Relaxed point defects in SrFCuS (P4/nmm)

Each is one defect in a periodic cell, named by the atoms that it adds and removes. Nearby atoms may have rearranged, and its site needn't be the most stable one. Unless it was free, the lattice is the bulk crystal's, which may come from another functional.

O in place of one F atom (Cu32F31OS32Sr32, charge -1), relaxed in r2SCAN:
128
Lattice="7.8697 7.8697 -8.6629 7.8697 -7.8697 -8.6629 -7.8697 7.8697 -8.6629" pbc="T T T"
S 6.879 6.881 -23.048
Cu 6.882 4.924 -21.661
Cu 10.821 4.9 -21.65
Cu 4.919 6.885 -21.654
Cu 8.844 6.888 -21.661
S 4.924 4.926 -20.267
S 8.851 4.912 -20.26
S 4.918 8.853 -20.265
Sr 10.821 2.948 -18.789
Sr 6.891 2.959 -18.803
Sr 2.951 6.865 -18.794
Sr 6.888 6.89 -18.798
Sr 2.951 10.841 -18.793
Sr 2.952 2.86 -18.699
F 6.895 0.983 -17.357
F 14.748 0.983 -17.358
O 2.952 0.984 -17.327
F 10.822 0.983 -17.32
F 0.912 3.023 -17.325
F 4.991 3.023 -17.324
F 8.857 2.954 -17.321
F 2.952 4.927 -17.297
F 6.91 4.942 -17.327
F 0.981 6.889 -17.328
F 4.922 6.889 -17.328
F 2.952 8.853 -17.336
F 0.981 10.817 -17.328
F 2.952 12.78 -17.297
F 0.912 14.684 -17.325
Sr 1.076 0.983 -15.954
Sr 4.829 0.984 -15.953
Sr 8.834 0.983 -15.859
Sr 12.809 0.983 -15.858
Sr 8.858 4.92 -15.853
Sr 0.988 8.853 -15.863
Sr 4.916 8.853 -15.863
Sr 0.977 4.923 -15.848
Sr 4.927 4.923 -15.848
Sr 0.977 12.783 -15.848
S 2.951 -1.015 -14.351
S 6.894 -0.989 -14.385
S 10.821 -0.984 -14.388
S 10.821 2.949 -14.388
S -0.991 2.956 -14.385
S 2.952 2.982 -14.352
S 6.894 2.956 -14.385
S -0.977 6.882 -14.391
S 2.952 6.896 -14.386
S 6.881 6.882 -14.392
S -0.977 10.824 -14.392
S 2.952 10.81 -14.386
Cu 10.822 -2.957 -12.983
Cu 6.892 -2.946 -12.999
Cu 4.928 -0.981 -12.998
Cu 8.854 -0.985 -12.991
Cu -0.979 0.983 -13.015
Cu 2.951 0.983 -13.02
Cu 6.883 0.983 -13.015
Cu 10.822 0.983 -12.999
Cu 0.975 2.947 -12.998
Cu 4.928 2.947 -12.998
Cu -2.951 2.951 -12.991
Cu 8.854 2.951 -12.991
Cu -0.988 4.912 -12.997
Cu 2.952 4.936 -12.988
Cu 6.892 4.912 -12.998
Cu -2.955 6.875 -12.982
Cu 0.984 6.886 -12.991
Cu 4.919 6.886 -12.991
Cu 8.857 6.875 -12.983
Cu -0.966 8.853 -13.01
Cu 2.952 8.853 -12.998
Cu 6.872 8.853 -13.01
Cu -2.954 10.83 -12.983
Cu 0.984 10.82 -12.991
S 4.922 -2.958 -11.597
S 8.849 -2.944 -11.604
S 0.981 0.983 -11.6
S 4.922 0.983 -11.601
S 8.855 0.983 -11.602
S -2.946 4.91 -11.604
S 0.982 4.924 -11.597
S 4.922 4.924 -11.597
S 8.849 4.91 -11.604
S -2.92 8.853 -11.637
S 0.995 8.853 -11.603
S 4.91 8.853 -11.603
Sr 6.882 -4.911 -10.141
Sr 2.951 -0.982 -10.14
Sr 6.884 -0.98 -10.136
Sr -0.981 2.947 -10.135
Sr 2.951 2.949 -10.14
Sr 6.884 2.947 -10.136
Sr -0.979 6.878 -10.141
Sr 2.951 6.889 -10.126
Sr 6.881 6.878 -10.141
Sr -4.918 6.977 -10.035
F 4.915 -4.916 -8.658
F 2.952 -2.948 -8.669
F 6.863 -2.928 -8.665
F 0.992 -0.976 -8.662
F 4.911 -0.976 -8.662
F -0.98 0.983 -8.66
F 2.952 0.983 -8.665
F 6.884 0.983 -8.66
F -2.948 2.947 -8.665
F 0.992 2.943 -8.661
F 4.911 2.943 -8.662
F -0.959 4.895 -8.665
F 2.952 4.915 -8.669
F 6.863 4.895 -8.665
F -2.879 6.814 -8.661
F 0.987 6.883 -8.658
F 4.915 6.883 -8.658
Sr 4.916 -2.95 -7.191
Sr 0.987 0.983 -7.186
Sr 4.918 0.983 -7.186
Sr -2.942 4.914 -7.185
Sr 0.988 4.916 -7.19
Sr 4.916 4.916 -7.19
S 2.952 -0.989 -5.726
S -0.989 2.954 -5.729
S 2.952 2.952 -5.725
Cu 2.952 -2.949 -4.32
Cu 2.953 0.978 -4.314
Cu -2.951 2.951 -4.328
Cu 0.988 2.96 -4.32
S 0.954 0.983 -2.975
